Relaxed structures: Al0.1875Ga0.8125Sb/InAs on GaSb(110)

Each layer is strained to the substrate's lattice, and an alloy is one quasirandom cell.

A superlattice of the two layers (Al6As32Ga26In32Sb32), relaxed in r2SCAN:
128
Lattice="8.6394 0 0 0 12.218 0 0 0 34.5032" pbc="T T T"
Al 0 0.121 1.025
Ga 4.32 0.101 1.049
Al 0 6.224 1.026
Al 4.32 6.223 1.025
Sb 2.16 4.685 1.127
Sb 6.48 4.685 1.127
Sb 2.162 10.797 1.13
Sb 6.478 10.797 1.13
Sb 0 1.642 3.227
Sb 4.32 1.638 3.225
Sb 0 7.752 3.225
Sb 4.32 7.751 3.225
Ga 2.16 3.167 3.288
Ga 6.479 3.167 3.288
Ga 2.162 9.279 3.291
Ga 6.478 9.279 3.291
Ga 0 0.119 5.394
Ga 4.32 0.116 5.395
Sb 2.162 4.7 5.438
Sb 6.477 4.7 5.438
Ga 0 6.228 5.394
Ga 4.32 6.229 5.392
Sb 2.16 10.812 5.439
Sb 6.48 10.812 5.439
Sb 0 1.644 7.557
Sb 4.32 1.635 7.565
Ga 2.163 3.165 7.593
Ga 6.477 3.165 7.594
Sb 0 7.755 7.559
Sb 4.32 7.751 7.558
Ga 2.163 9.281 7.594
Ga 6.476 9.281 7.594
Al 0 0.115 9.734
Ga 4.32 0.109 9.729
Al 0 6.22 9.734
Al 4.32 6.219 9.735
Sb 2.16 4.677 9.768
Sb 6.48 4.677 9.768
Sb 2.167 10.794 9.767
Sb 6.473 10.794 9.767
Sb 0 1.644 11.911
Sb 4.32 1.633 11.896
Ga 2.163 3.165 11.947
Ga 6.476 3.165 11.947
Sb 0 7.76 11.904
Sb 4.32 7.753 11.91
Ga 2.164 9.284 11.948
Ga 6.476 9.284 11.948
Ga 0 0.119 14.064
Ga 4.32 0.116 14.054
Sb 2.161 4.699 14.109
Sb 6.479 4.699 14.109
Ga 0 6.228 14.054
Ga 4.32 6.228 14.063
Sb 2.16 10.809 14.114
Sb 6.48 10.809 14.114
Sb 0 1.643 16.213
Sb 4.32 1.642 16.206
Sb 0 7.748 16.209
Sb 4.32 7.751 16.213
Ga 2.16 3.167 16.282
Ga 6.479 3.167 16.282
Ga 2.159 9.273 16.284
Ga 6.48 9.273 16.284
As 2.16 4.478 18.36
As 6.479 4.478 18.36
In 0 6.004 18.418
In 4.32 6.005 18.42
As 2.16 10.587 18.36
As 6.48 10.587 18.36
In 0 12.114 18.419
In 4.32 12.114 18.415
In 2.16 2.934 20.514
In 6.479 2.934 20.514
In 2.16 9.043 20.514
In 6.48 9.043 20.514
As 0 1.414 20.569
As 4.32 1.414 20.567
As 0 7.523 20.568
As 4.32 7.524 20.569
As 2.16 4.467 22.67
As 6.479 4.467 22.67
In 0 5.99 22.712
In 4.32 5.989 22.712
As 2.16 10.576 22.671
As 6.48 10.576 22.671
In 0 12.098 22.713
In 4.32 12.099 22.712
In 2.16 2.936 24.822
In 6.479 2.936 24.822
In 2.16 9.046 24.823
In 6.48 9.046 24.823
As 0 1.415 24.855
As 4.32 1.414 24.856
As 0 7.524 24.855
As 4.32 7.524 24.855
As 2.16 4.468 26.973
As 6.48 4.468 26.973
In 0 5.991 27.004
In 4.32 5.991 27.003
As 2.16 10.577 26.974
As 6.48 10.577 26.974
In 0 12.1 27.004
In 4.32 12.1 27.006
In 2.16 2.934 29.118
In 6.479 2.934 29.118
In 2.16 9.043 29.117
In 6.48 9.043 29.117
As 0 1.412 29.155
As 4.32 1.412 29.159
As 0 7.52 29.156
As 4.32 7.521 29.154
As 2.16 4.467 31.264
As 6.479 4.467 31.264
In 0 5.987 31.311
In 4.32 5.987 31.306
As 2.161 10.578 31.262
As 6.479 10.578 31.262
In 0 12.096 31.307
In 4.32 12.098 31.316
In 2.165 2.949 33.417
In 6.475 2.949 33.417
In 2.163 9.065 33.414
In 6.477 9.065 33.414
As 0 1.427 33.457
As 4.32 1.416 33.474
As 0 7.537 33.461
As 4.32 7.532 33.458
